Relaxed point defects in K2TaVN4 (Pbca)

Each is one defect in a periodic cell, named by the atoms that it adds and removes. Nearby atoms may have rearranged, and its site needn't be the most stable one. Unless it was free, the lattice is the bulk crystal's, which may come from another functional.

One interstitial Ta atom (K32N64Ta17V16, charge +4, atomic moments summing to 0.8 μB), loosely relaxed in r2SCAN:
129
Lattice="11.5772 0 0 0 11.6415 0 0 0 16.114" pbc="T T T"
K 0.185 5.819 0.169
N 8.013 2.541 0.504
N 6.412 8.328 0.612
N 0.679 8.642 0.63
Ta 9.851 2.784 1.019
N 2.343 3.908 0.978
K 7.553 5.703 1.009
Ta 4.536 8.452 0.973
Ta 10.358 8.681 0.991
K 1.402 11.471 1.017
Ta 4.243 3.093 1.052
K 7.15 11.488 1.26
N 10.52 1.185 1.825
N 9.917 6.992 1.839
N 4.276 1.376 1.852
N 3.768 6.838 1.956
N 4.214 10.022 2.02
N 5.317 4.313 2.126
Ta 2.383 5.456 2.305
N 9.984 10.017 2.297
N 9.979 4.194 2.355
V 4.213 11.568 2.96
V 4.859 5.672 3.133
V 10.318 5.774 3.052
K 7.699 8.553 3.119
V 10.087 11.615 3.092
K 1.037 2.386 3.203
K 7.042 2.605 3.206
N 0.719 5.905 3.227
K 1.759 8.847 3.166
N 2.683 0.017 3.867
N 8.512 0.311 3.874
N 3.232 5.106 4.022
N 6.155 6.394 4.036
N 5.597 11.634 4.088
N 11.376 11.629 4.345
N 9.234 6.04 4.454
K 4.792 8.87 4.845
K 3.868 2.516 4.858
K 9.746 2.892 4.948
K 10.539 8.767 4.909
V 1.556 5.449 4.957
V 7.171 11.505 4.996
V 1.408 11.441 5.134
V 7.548 5.81 5.166
N 0.948 3.942 5.582
N 7.27 4.116 5.601
N 7.374 9.829 5.598
N 1.53 9.796 5.796
N 1.598 6.728 6.155
N 1.671 1.011 6.426
N 7.186 1.02 6.361
N 7.411 6.8 6.616
K 4.558 5.818 6.778
K 9.954 11.581 6.851
K 4.36 0.001 6.978
Ta 6.799 2.803 6.984
Ta 0.969 2.672 7.09
K 10.368 5.986 7.053
Ta 1.952 8.434 7.073
Ta 7.712 8.668 7.11
N 4.909 2.888 7.317
N 3.826 8.47 7.451
N 9.57 8.824 7.545
N 10.713 2.443 7.563
N 2.011 3.146 8.634
N 7.763 3.082 8.615
N 6.648 9.148 8.643
N 0.927 8.618 8.697
Ta 3.919 3.151 8.965
Ta 9.634 3.027 9.062
Ta 4.786 8.936 9.08
Ta 10.651 8.924 9.155
K 1.48 0.005 9.269
K 1.39 5.797 9.337
K 7.131 5.802 9.265
K 7.324 0.119 9.393
N 10.161 4.814 9.536
N 4.347 4.902 9.624
N 4.083 10.593 9.761
N 10.504 10.652 9.998
N 4.347 1.818 10.294
N 10.143 7.597 10.455
N 4.691 7.651 10.514
N 9.786 1.834 10.565
V 4.304 0.197 11.044
V 10.023 5.887 10.956
V 4.329 5.987 11.049
K 0.946 2.914 11.224
K 6.8 2.958 11.235
K 7.667 8.728 11.221
V 10.146 0.234 11.278
K 2.018 8.847 11.323
N 8.457 5.661 11.83
N 2.699 5.991 11.83
N 5.852 11.553 11.921
N 11.393 5.46 12.063
N 2.908 0.128 12.207
N 5.553 5.406 12.245
N 8.753 11.261 12.249
N 11.56 0.478 12.395
K 3.904 2.951 12.88
V 1.331 5.771 12.941
K 4.774 9.057 12.939
K 10.598 9.114 12.862
V 7.108 5.821 13.02
V 7.21 0.021 13.084
K 9.795 3.164 13.073
V 1.5 0.187 13.312
N 7.326 1.698 13.701
N 7.122 7.495 13.714
N 1.694 4.334 13.991
N 1.093 7.207 14.007
N 1.313 10.251 14.116
K 9.81 6.316 14.239
N 7.475 4.686 14.38
N 6.886 10.528 14.469
N 1.805 1.396 14.685
K 4.214 5.814 14.708
K 9.998 0.105 14.922
K 4.349 0.047 15.096
Ta 6.942 2.971 15.057
Ta 1.699 8.665 15.093
Ta 7.417 8.795 15.103
N 5.011 2.991 15.443
Ta 1.339 3.103 15.363
N 3.614 8.587 15.425
N 9.322 8.864 15.481
N 11.019 3.196 15.645

One interstitial V atom (K32N64Ta16V17, charge +5), loosely relaxed in r2SCAN:
129
Lattice="11.5772 0 0 0 11.6415 0 0 0 16.114" pbc="T T T"
K 0.424 5.938 0.241
N 8.017 2.581 0.499
N 6.35 8.232 0.592
N 0.65 8.759 0.614
Ta 9.856 2.81 1.004
K 7.593 5.692 1.026
Ta 4.49 8.381 1
Ta 10.342 8.684 0.992
Ta 4.232 3.072 1.082
N 2.351 3.922 1.066
K 1.429 11.511 1.055
K 7.146 11.52 1.203
N 10.523 1.188 1.765
N 4.274 1.329 1.835
N 3.671 6.686 1.912
N 10.009 6.971 1.869
N 5.346 4.283 2.15
N 4.245 9.924 2.106
V 2.418 5.349 2.332
N 9.895 10.031 2.263
N 9.959 4.169 2.407
V 4.228 11.527 2.967
V 10.077 11.627 3.043
V 4.843 5.651 3.089
V 10.349 5.735 3.066
N 0.846 5.776 3.132
K 7.629 8.61 3.082
K 1.024 2.41 3.204
K 7.081 2.609 3.197
K 1.741 8.737 3.177
N 8.525 0.35 3.856
N 3.216 5.024 3.947
N 2.702 11.623 3.873
N 6.135 6.387 3.965
N 5.611 11.639 4.09
N 11.382 11.624 4.281
N 9.273 6.038 4.467
K 3.886 2.467 4.846
V 1.574 5.431 4.893
K 10.451 8.826 4.891
K 4.812 8.882 4.871
K 9.726 2.859 4.969
V 7.197 11.533 4.986
V 7.553 5.827 5.131
V 1.392 11.432 5.107
N 0.984 3.976 5.598
N 7.25 4.15 5.573
N 7.419 9.861 5.591
N 1.46 9.795 5.797
N 1.658 6.732 6.033
N 7.21 1.058 6.344
N 1.649 1.015 6.392
N 7.379 6.827 6.559
K 4.58 5.833 6.825
K 9.982 11.569 6.852
K 4.359 0.012 6.979
Ta 6.796 2.833 6.971
Ta 1.936 8.428 7.042
Ta 0.978 2.667 7.096
K 10.368 5.985 7.096
Ta 7.704 8.689 7.102
N 4.909 2.898 7.306
N 3.798 8.508 7.434
N 10.721 2.453 7.548
N 9.55 8.819 7.565
N 2.018 3.101 8.646
N 7.767 3.15 8.587
N 6.623 9.177 8.617
N 0.911 8.545 8.664
Ta 3.932 3.142 8.969
Ta 9.632 3.021 9.055
Ta 4.764 8.96 9.072
Ta 10.652 8.896 9.167
K 1.474 0.017 9.281
K 7.142 5.837 9.286
K 7.295 0.152 9.396
K 1.399 5.783 9.364
N 10.216 4.767 9.59
N 4.321 4.903 9.615
N 4.058 10.603 9.779
N 10.541 10.604 10.047
N 4.406 1.821 10.29
N 10.13 7.561 10.443
N 9.737 1.78 10.517
N 4.684 7.657 10.484
V 10.037 5.865 10.993
V 4.322 5.999 11.037
V 4.307 0.209 11.058
K 0.92 2.962 11.217
K 6.822 2.962 11.241
K 7.659 8.75 11.207
V 10.14 0.216 11.287
K 1.987 8.879 11.321
N 2.702 6.015 11.841
N 8.47 5.626 11.85
N 5.844 11.522 11.943
N 11.397 5.473 12.118
N 2.899 0.202 12.206
N 5.56 5.42 12.212
N 8.757 11.257 12.276
N 11.543 0.551 12.392
K 3.893 2.997 12.879
K 4.757 9.019 12.933
K 10.553 9.026 12.883
V 1.343 5.823 12.971
V 7.106 5.819 13.011
V 7.202 0.002 13.106
K 9.784 3.096 13.072
V 1.484 0.264 13.305
N 7.292 1.684 13.72
N 7.108 7.497 13.682
N 1.099 7.287 13.992
N 1.743 4.431 14.073
N 1.304 10.324 14.102
N 7.419 4.686 14.385
K 9.83 6.137 14.386
N 6.886 10.502 14.491
N 1.775 1.472 14.682
K 4.263 5.831 14.728
K 10.043 0.04 14.938
K 4.33 0.051 15.037
Ta 6.913 2.972 15.064
Ta 1.684 8.746 15.085
Ta 7.386 8.753 15.105
Ta 1.342 3.17 15.402
N 4.982 2.998 15.474
N 3.591 8.635 15.46
N 9.286 8.788 15.497
N 11.019 3.317 15.657

One interstitial V atom (K32N64Ta16V17, charge +3), loosely relaxed in r2SCAN:
129
Lattice="11.5772 0 0 0 11.6415 0 0 0 16.114" pbc="T T T"
N 1.879 2.976 0.646
N 6.73 8.315 0.586
N 0.874 8.48 0.642
Ta 3.802 2.864 0.727
N 7.373 2.436 0.901
Ta 4.872 8.437 1.026
Ta 10.559 8.521 0.989
Ta 9.447 2.675 1.075
K 1.405 0.068 1.164
K 7.286 5.723 1.211
K 7.556 11.167 1.167
N 4.375 1.068 1.289
K 1.453 5.829 1.253
N 10.184 1.009 1.638
N 10.018 6.771 1.616
N 4.337 6.693 1.737
V 5.857 2.063 2.021
N 4.863 3.663 2.283
N 10.254 9.812 2.395
N 4.77 9.855 2.372
N 9.743 3.962 2.461
V 4.452 11.559 2.79
V 4.481 5.438 3.015
V 10.052 5.678 3.027
V 10.232 11.483 3.024
K 0.847 2.838 3.123
K 2.027 8.581 3.131
K 7.726 8.724 3.308
N 5.947 0.88 3.493
N 2.998 0.083 3.783
K 7.393 3.48 3.806
N 0.077 5.781 3.815
N 2.991 5.433 3.979
N 8.719 11.627 3.973
N 0.053 0.218 4.084
N 5.844 5.796 4.075
N 8.771 6.152 4.218
V 7.205 0.269 4.833
K 3.838 2.679 4.907
K 10.691 8.44 4.859
K 4.662 8.59 4.889
K 10.006 2.687 5.033
V 1.446 5.538 4.957
V 1.596 11.516 4.971
V 7.256 6.024 5.217
N 1.571 9.858 5.606
N 1.227 3.977 5.771
N 6.779 10.44 5.756
N 7.524 1.597 5.941
N 1.442 6.852 6.168
N 6.859 7.431 6.175
N 1.798 0.996 6.344
N 7.397 4.645 6.352
K 10.155 11.549 6.66
K 4.331 5.766 6.792
K 10.206 5.791 6.97
Ta 1.807 8.548 7.021
Ta 7.411 9.065 7.003
K 4.392 11.63 7.042
Ta 1.14 2.635 7.15
Ta 6.961 2.963 7.192
N 9.323 8.94 7.244
N 5.051 2.787 7.422
N 3.654 8.49 7.523
N 10.865 2.392 7.588
N 0.645 8.783 8.554
N 2.148 3.066 8.736
N 6.511 9.207 8.696
N 7.93 2.829 8.84
Ta 10.32 8.891 8.921
Ta 4.054 3.065 9.065
K 7.181 6.01 9.132
Ta 4.641 8.94 9.125
Ta 9.845 2.888 9.158
K 1.467 5.855 9.285
K 1.318 0.041 9.365
K 7.292 0.151 9.534
N 10.388 4.655 9.674
N 4.553 4.794 9.739
N 9.978 10.537 9.841
N 3.928 10.583 9.816
N 9.739 7.439 10.063
N 4.493 1.741 10.395
N 4.454 7.605 10.5
N 10.276 1.703 10.608
V 10.01 5.886 10.925
V 4.324 0.117 11.119
V 4.337 5.929 11.115
V 10.183 0.025 11.218
K 7.643 8.895 11.224
K 1.872 8.964 11.197
K 6.717 3.121 11.311
K 0.923 3.203 11.31
N 8.544 5.424 11.902
N 2.749 5.644 11.939
N 11.431 6.026 12.018
N 5.865 11.318 11.982
N 0.109 11.24 12.116
N 2.975 0.132 12.302
N 5.651 5.64 12.317
N 8.763 11.508 12.315
K 3.607 2.991 12.826
K 10.564 8.704 12.837
K 9.493 2.916 13
V 1.35 6.042 13.002
K 4.879 8.779 12.99
V 7.183 0.024 13.14
V 7.256 5.811 13.094
V 1.423 0.141 13.207
N 7.469 7.49 13.66
N 1.56 7.677 13.705
N 7.027 1.699 13.829
N 1.075 1.798 13.84
N 1.2 4.82 14.337
N 7.379 4.654 14.535
N 7.069 10.475 14.484
N 1.522 10.678 14.623
K 4.17 5.907 14.729
K 10.043 5.867 14.814
K 4.403 11.547 14.814
K 10.212 11.62 14.86
Ta 6.656 3.006 15.146
Ta 7.701 8.765 15.08
Ta 0.765 3.152 15.159
N 4.73 3.232 15.223
Ta 1.91 8.88 15.168
N 9.582 8.938 15.488
N 10.427 3.135 15.618
N 3.806 8.791 15.581

One interstitial V atom (K32N64Ta16V17, charge +4, atomic moments summing to 0.9 μB), loosely relaxed in r2SCAN:
129
Lattice="11.5772 0 0 0 11.6415 0 0 0 16.114" pbc="T T T"
N 1.878 2.965 0.644
N 6.714 8.328 0.599
N 0.873 8.486 0.634
Ta 3.773 2.868 0.735
N 7.376 2.431 0.91
Ta 4.857 8.427 1.028
Ta 10.561 8.528 0.988
K 1.363 0.032 1.15
Ta 9.456 2.675 1.074
K 7.297 5.734 1.206
K 1.43 5.83 1.231
K 7.583 11.157 1.152
N 4.44 1.076 1.281
N 10.195 1.011 1.642
N 10.022 6.781 1.625
N 4.329 6.672 1.721
V 5.886 2.052 2.02
N 4.864 3.639 2.265
N 10.272 9.821 2.398
N 4.716 9.852 2.385
N 9.753 3.965 2.452
V 4.435 11.542 2.8
V 4.485 5.438 3.013
V 10.058 5.682 3.03
V 10.241 11.488 3.028
K 0.843 2.846 3.131
K 1.995 8.548 3.139
K 7.746 8.714 3.308
N 5.957 0.891 3.456
N 3.005 0.101 3.767
K 7.416 3.497 3.813
N 0.082 5.78 3.816
N 3.001 5.434 3.973
N 8.725 11.626 3.975
N 0.057 0.233 4.094
N 5.848 5.79 4.065
N 8.775 6.143 4.222
V 7.22 0.266 4.835
K 3.851 2.694 4.919
K 10.686 8.439 4.868
K 4.649 8.564 4.898
K 10.014 2.7 5.04
V 1.452 5.54 4.958
V 1.59 11.519 4.982
V 7.258 6.025 5.219
N 1.574 9.864 5.599
N 6.772 10.451 5.748
N 1.239 3.98 5.772
N 7.521 1.605 5.926
N 1.449 6.858 6.16
N 6.859 7.439 6.164
N 1.807 0.992 6.347
N 7.394 4.653 6.358
K 10.158 11.553 6.683
K 4.332 5.765 6.821
K 10.207 5.791 6.981
Ta 1.806 8.552 7.021
Ta 7.406 9.067 7.002
K 4.395 11.633 7.072
Ta 1.147 2.637 7.152
Ta 6.961 2.965 7.194
N 9.313 8.947 7.246
N 5.055 2.789 7.426
N 3.649 8.493 7.523
N 10.874 2.398 7.588
N 0.639 8.785 8.546
N 2.15 3.068 8.736
N 6.509 9.2 8.693
N 7.933 2.82 8.835
Ta 10.316 8.891 8.921
Ta 4.056 3.065 9.068
K 7.183 6.012 9.142
Ta 4.639 8.936 9.127
Ta 9.847 2.886 9.158
K 1.465 5.857 9.289
K 1.319 0.045 9.375
K 7.293 0.148 9.542
N 10.382 4.652 9.681
N 4.556 4.792 9.741
N 9.977 10.533 9.843
N 3.932 10.581 9.817
N 9.741 7.437 10.06
N 4.494 1.739 10.395
N 4.443 7.601 10.497
N 10.279 1.699 10.603
V 10.009 5.888 10.926
V 4.325 0.117 11.118
V 4.334 5.926 11.115
V 10.182 0.025 11.217
K 7.643 8.894 11.226
K 1.866 8.963 11.194
K 6.719 3.124 11.306
K 0.924 3.203 11.306
N 8.542 5.434 11.907
N 2.748 5.634 11.942
N 11.433 6.028 12.019
N 5.864 11.32 11.987
N 0.108 11.237 12.118
N 2.973 0.133 12.298
N 5.652 5.645 12.316
N 8.76 11.516 12.314
K 3.613 2.988 12.826
K 10.56 8.702 12.841
K 9.488 2.918 12.986
V 1.35 6.041 12.998
K 4.877 8.778 12.982
V 7.181 0.026 13.139
V 7.252 5.815 13.094
V 1.423 0.139 13.201
N 7.462 7.491 13.669
N 1.566 7.674 13.704
N 7.016 1.706 13.834
N 1.074 1.801 13.834
N 1.193 4.817 14.341
N 7.369 4.652 14.538
N 7.071 10.477 14.483
N 1.531 10.677 14.62
K 4.172 5.913 14.716
K 10.039 5.872 14.811
K 4.408 11.54 14.796
K 10.21 11.616 14.841
Ta 6.652 3.01 15.144
Ta 0.753 3.15 15.143
Ta 7.69 8.767 15.086
Ta 1.912 8.879 15.161
N 4.714 3.229 15.25
N 9.569 8.942 15.498
N 10.422 3.13 15.608
N 3.812 8.789 15.583

One interstitial V atom (K32N64Ta16V17, charge +2, atomic moments summing to 0.9 μB), loosely relaxed in r2SCAN:
129
Lattice="11.5772 0 0 0 11.6415 0 0 0 16.114" pbc="T T T"
N 1.861 2.985 0.647
N 6.739 8.324 0.589
N 0.881 8.467 0.636
Ta 3.795 2.842 0.735
N 7.427 2.485 0.883
Ta 4.868 8.44 1.014
Ta 10.566 8.515 0.985
Ta 9.463 2.687 1.077
K 1.426 0.07 1.187
K 7.279 5.718 1.214
K 7.537 11.19 1.174
N 4.299 1.044 1.294
K 1.463 5.822 1.271
N 10.184 1.01 1.638
N 10.02 6.766 1.609
N 4.33 6.704 1.731
V 5.875 2.065 2.039
N 4.824 3.709 2.256
N 4.734 9.843 2.348
N 10.264 9.803 2.389
N 9.764 3.967 2.479
V 4.441 11.568 2.782
V 4.475 5.441 3.006
V 10.056 5.68 3.029
V 10.234 11.478 3.023
K 0.861 2.824 3.131
K 2.036 8.593 3.129
K 7.719 8.734 3.304
N 5.956 0.818 3.511
N 2.987 0.076 3.829
K 7.367 3.469 3.792
N 0.08 5.796 3.822
N 2.985 5.445 3.99
N 8.726 11.605 3.978
N 0.05 0.213 4.083
N 5.849 5.797 4.068
N 8.772 6.156 4.219
V 7.205 0.257 4.832
K 3.848 2.674 4.889
K 10.694 8.448 4.856
K 4.666 8.605 4.876
K 9.999 2.684 5.026
V 1.446 5.54 4.962
V 1.598 11.512 4.981
V 7.253 6.022 5.209
N 1.564 9.842 5.612
N 1.222 3.97 5.766
N 6.777 10.433 5.777
N 7.527 1.599 5.942
N 1.435 6.842 6.194
N 6.857 7.431 6.171
N 1.791 0.992 6.367
N 7.396 4.644 6.352
K 10.149 11.55 6.647
K 4.337 5.771 6.779
K 10.204 5.789 6.96
Ta 1.807 8.544 7.025
Ta 7.412 9.056 7.008
K 4.388 11.631 7.01
Ta 1.139 2.636 7.152
Ta 6.963 2.96 7.188
N 9.328 8.935 7.244
N 5.05 2.785 7.422
N 3.66 8.492 7.519
N 10.86 2.392 7.59
N 0.646 8.787 8.566
N 2.149 3.074 8.739
N 6.516 9.186 8.707
N 7.929 2.825 8.844
Ta 10.321 8.894 8.922
Ta 4.056 3.069 9.064
K 7.184 6.002 9.121
Ta 4.64 8.941 9.124
Ta 9.843 2.888 9.158
K 1.463 5.858 9.277
K 1.321 0.042 9.355
K 7.292 0.142 9.519
N 10.384 4.659 9.671
N 4.558 4.799 9.734
N 9.977 10.542 9.838
N 3.935 10.593 9.807
N 9.736 7.443 10.064
N 4.495 1.75 10.401
N 4.431 7.611 10.501
N 10.284 1.706 10.61
V 10.005 5.887 10.924
V 4.331 0.12 11.119
V 4.33 5.931 11.113
V 10.191 0.027 11.219
K 7.645 8.897 11.228
K 1.873 8.975 11.195
K 6.715 3.124 11.318
K 0.924 3.209 11.309
N 8.536 5.426 11.896
N 2.743 5.632 11.933
N 11.424 6.026 12.02
N 5.872 11.316 11.973
N 0.118 11.237 12.112
N 2.985 0.127 12.307
N 5.641 5.653 12.319
N 8.774 11.507 12.318
K 3.61 2.989 12.836
K 10.563 8.706 12.836
K 9.491 2.918 13
V 1.349 6.044 13
K 4.884 8.78 12.99
V 7.19 0.025 13.14
V 7.249 5.814 13.095
V 1.428 0.144 13.21
N 7.471 7.492 13.665
N 1.558 7.684 13.69
N 7.039 1.693 13.826
N 1.081 1.801 13.834
N 1.205 4.832 14.338
N 7.371 4.655 14.522
N 7.072 10.476 14.483
N 1.518 10.682 14.627
K 4.168 5.889 14.75
K 10.038 5.866 14.814
K 4.41 11.551 14.836
K 10.216 11.626 14.88
Ta 7.706 8.769 15.086
Ta 6.666 2.997 15.156
Ta 0.766 3.158 15.158
N 4.738 3.201 15.228
Ta 1.91 8.88 15.161
N 9.59 8.936 15.483
N 10.432 3.147 15.605
N 3.804 8.788 15.558

N in place of one K atom (K31N65Ta16V16, charge +2), loosely relaxed in r2SCAN:
128
Lattice="11.5772 0 0 0 11.6415 0 0 0 16.114" pbc="T T T"
N 6.589 8.403 0.537
N 2.136 2.765 0.617
N 7.83 2.805 0.606
N 0.746 8.515 0.636
Ta 9.706 2.737 0.966
Ta 4.009 2.785 0.973
Ta 10.446 8.549 0.992
Ta 4.729 8.554 0.974
K 7.241 11.625 1.015
K 1.467 5.81 1.099
K 7.273 5.736 1.204
N 10.027 0.884 1.497
N 4.606 1.021 1.6
N 9.959 6.789 1.622
N 4.097 6.879 1.674
N 4.339 4.047 2.395
N 10.11 3.962 2.409
N 4.551 9.871 2.424
N 10.016 9.802 2.451
V 4.433 11.542 2.921
V 10.037 11.494 2.891
V 4.372 5.722 3.029
V 10.174 5.657 3.002
N 1.408 0.213 3.051
K 6.785 2.754 3.148
K 1.035 3.026 3.054
K 1.95 8.527 3.085
K 7.637 8.489 3.145
N 2.58 0.131 3.69
N 0.262 0.161 3.77
N 0.194 5.939 3.822
N 5.959 6.04 3.821
N 8.693 0.25 3.997
N 5.617 0.266 4.196
N 8.862 5.932 4.209
N 3.071 5.953 4.269
K 3.921 2.855 4.892
K 9.624 2.869 4.92
K 10.578 8.403 4.865
K 4.827 8.51 4.911
V 7.265 5.701 5.017
V 1.48 5.672 5.052
V 7.221 11.556 5.05
V 1.468 11.435 5.204
N 7.128 4.014 5.628
N 7.239 9.868 5.611
N 1.415 3.972 5.667
N 1.451 9.796 5.669
N 7.104 6.847 6.397
N 1.617 0.909 6.499
N 7.347 0.977 6.463
N 1.234 6.8 6.45
K 4.413 5.768 6.86
K 10.122 5.791 6.883
K 10.002 11.59 6.936
Ta 7.614 8.593 7.034
K 4.468 11.589 6.964
Ta 1.068 2.726 7.093
Ta 6.829 2.76 7.06
Ta 1.804 8.493 7.137
N 4.944 2.708 7.448
N 10.768 2.66 7.439
N 9.509 8.574 7.411
N 3.685 8.462 7.469
N 7.852 3.18 8.634
N 6.609 8.96 8.635
N 2.039 3.117 8.694
N 0.83 8.913 8.728
Ta 9.741 3.094 9.05
Ta 3.952 3.102 9.068
Ta 4.726 8.895 9.069
Ta 10.483 8.904 9.06
K 1.528 0.015 9.348
K 7.282 0.074 9.329
K 7.184 5.905 9.283
K 1.404 5.838 9.352
N 10.311 4.819 9.655
N 4.465 4.852 9.66
N 9.955 10.639 9.689
N 4.235 10.653 9.658
N 10.095 7.636 10.446
N 4.324 1.835 10.464
N 9.999 1.83 10.471
N 4.438 7.664 10.516
V 4.412 0.14 11.063
V 10.144 0.14 11.082
V 10.079 5.945 11.055
V 4.317 5.96 11.085
K 6.769 3.071 11.224
K 7.705 8.959 11.205
K 0.907 3.061 11.262
K 1.964 8.861 11.3
N 0.178 11.545 11.827
N 8.508 5.602 11.852
N 2.739 5.699 11.906
N 5.99 11.502 11.884
N 11.406 5.692 12.234
N 3.086 11.46 12.215
N 5.622 5.595 12.255
N 8.875 11.462 12.313
K 3.827 3.102 12.93
K 10.641 8.911 12.929
V 1.499 0.108 13.028
K 9.628 3.08 12.961
V 7.206 5.94 13.042
K 4.825 8.999 12.97
V 7.278 0.123 13.11
V 1.403 5.932 13.091
N 7.278 7.641 13.608
N 1.459 1.753 13.733
N 7.201 1.806 13.728
N 1.482 7.569 13.807
N 1.259 10.547 14.327
N 1.575 4.742 14.425
N 7.433 4.846 14.452
N 7.02 10.608 14.472
K 4.279 5.922 14.819
K 10.113 5.861 14.848
K 10.321 0.011 14.907
K 4.21 0.081 14.929
Ta 1.084 3.025 15.127
Ta 6.851 3.132 15.08
Ta 7.595 8.866 15.054
Ta 1.789 8.908 15.154
N 10.758 3.078 15.509
N 4.956 3.216 15.469
N 9.484 8.922 15.482
N 3.691 8.966 15.524

N in place of one K atom (K31N65Ta16V16, charge -2), loosely relaxed in r2SCAN:
128
Lattice="11.5772 0 0 0 11.6415 0 0 0 16.114" pbc="T T T"
N 6.589 8.373 0.491
N 7.891 2.665 0.551
N 2.194 3.147 0.709
N 0.72 9.714 0.659
N 0.807 8.171 0.838
Ta 4.719 8.554 0.944
Ta 9.771 2.839 0.985
Ta 4.08 2.941 1.038
Ta 10.455 8.84 1.004
K 7.266 11.579 1.239
K 7.218 5.699 1.291
K 1.389 0.543 1.63
K 1.405 5.649 1.566
N 4.384 1.156 1.709
N 10.271 1.195 1.818
N 4.121 6.935 1.766
N 9.906 7.1 1.766
N 9.93 4.285 2.231
N 4.555 9.942 2.268
N 4.653 4.161 2.416
N 9.742 10.033 2.37
V 10.066 5.891 3.029
V 4.368 11.559 3.019
V 4.393 5.784 3.126
K 7.585 8.515 3.114
K 2.016 8.755 3.121
V 10.031 11.623 3.117
K 6.899 2.702 3.211
N 0.026 6.071 3.99
N 2.839 11.639 3.969
N 8.613 0.454 4.111
N 5.832 6.23 4.09
N 5.716 0.214 4.158
N 2.944 5.789 4.204
N 8.722 6.153 4.209
N 11.486 11.584 4.194
K 3.492 2.803 4.668
K 10.16 2.954 4.683
K 10.652 8.691 4.804
K 4.781 8.775 4.912
V 1.379 5.673 5.096
V 7.253 5.782 5.125
V 1.446 11.444 5.099
V 7.218 11.579 5.11
N 7.261 4.037 5.585
N 7.334 9.837 5.568
N 1.19 4.009 5.742
N 1.533 9.784 5.758
N 1.571 0.992 6.459
N 1.351 6.791 6.521
N 7.18 0.966 6.581
N 7.203 6.822 6.602
K 10.063 0 6.774
K 4.317 0.104 6.842
K 4.355 5.813 6.76
K 10.137 5.866 6.833
Ta 6.792 2.816 7.004
Ta 7.696 8.636 7.039
Ta 1.011 2.703 7.139
Ta 1.867 8.519 7.162
N 4.878 2.917 7.329
N 9.599 8.692 7.405
N 10.7 2.576 7.528
N 3.775 8.47 7.498
N 7.768 3.22 8.619
N 6.694 9.122 8.611
N 2.034 3.086 8.751
N 0.881 8.895 8.8
Ta 3.954 3.166 9.023
Ta 4.821 8.963 9.046
Ta 9.646 3.112 9.052
Ta 10.542 8.974 9.078
K 1.515 0.013 9.329
K 7.357 0.154 9.286
K 1.376 5.815 9.312
K 7.117 5.923 9.267
N 10.228 4.872 9.568
N 4.21 10.691 9.621
N 4.405 4.909 9.71
N 10.092 10.719 9.772
N 4.452 1.861 10.358
N 10.045 7.666 10.404
N 4.682 7.726 10.52
N 9.802 1.911 10.554
V 4.47 0.179 10.999
V 10.01 5.966 10.983
V 4.346 6.054 11.111
V 10.143 0.244 11.158
K 6.791 3.122 11.212
K 7.696 8.976 11.186
K 0.87 3.003 11.291
K 2.072 8.813 11.336
N 8.443 5.631 11.816
N 2.717 6.051 11.84
N 6.049 11.492 11.833
N 0.199 0.273 11.893
N 11.359 5.681 12.124
N 3.145 11.6 12.173
N 5.575 5.581 12.357
N 8.922 11.408 12.401
K 3.913 2.961 12.913
K 10.597 8.815 12.891
K 9.66 3.266 13.02
V 1.347 5.837 13.013
K 4.829 9.092 12.992
V 1.559 0.016 13.063
V 7.292 0.13 13.109
V 7.196 5.955 13.077
N 7.291 7.676 13.597
N 7.209 1.839 13.659
N 1.673 4.327 13.914
N 1.286 10.125 13.858
N 1.281 7.199 14.139
N 1.617 1.306 14.324
N 7.527 4.863 14.477
N 6.952 10.65 14.494
K 4.102 5.86 14.845
K 10.45 0.024 14.941
Ta 7.59 8.906 15.049
K 4.252 0.062 15.099
Ta 6.914 3.121 15.072
K 10.22 5.982 15.124
Ta 1.181 2.973 15.177
Ta 1.722 8.78 15.229
N 10.853 3.081 15.503
N 5.031 3.199 15.479
N 3.638 8.852 15.476
N 9.486 8.982 15.451
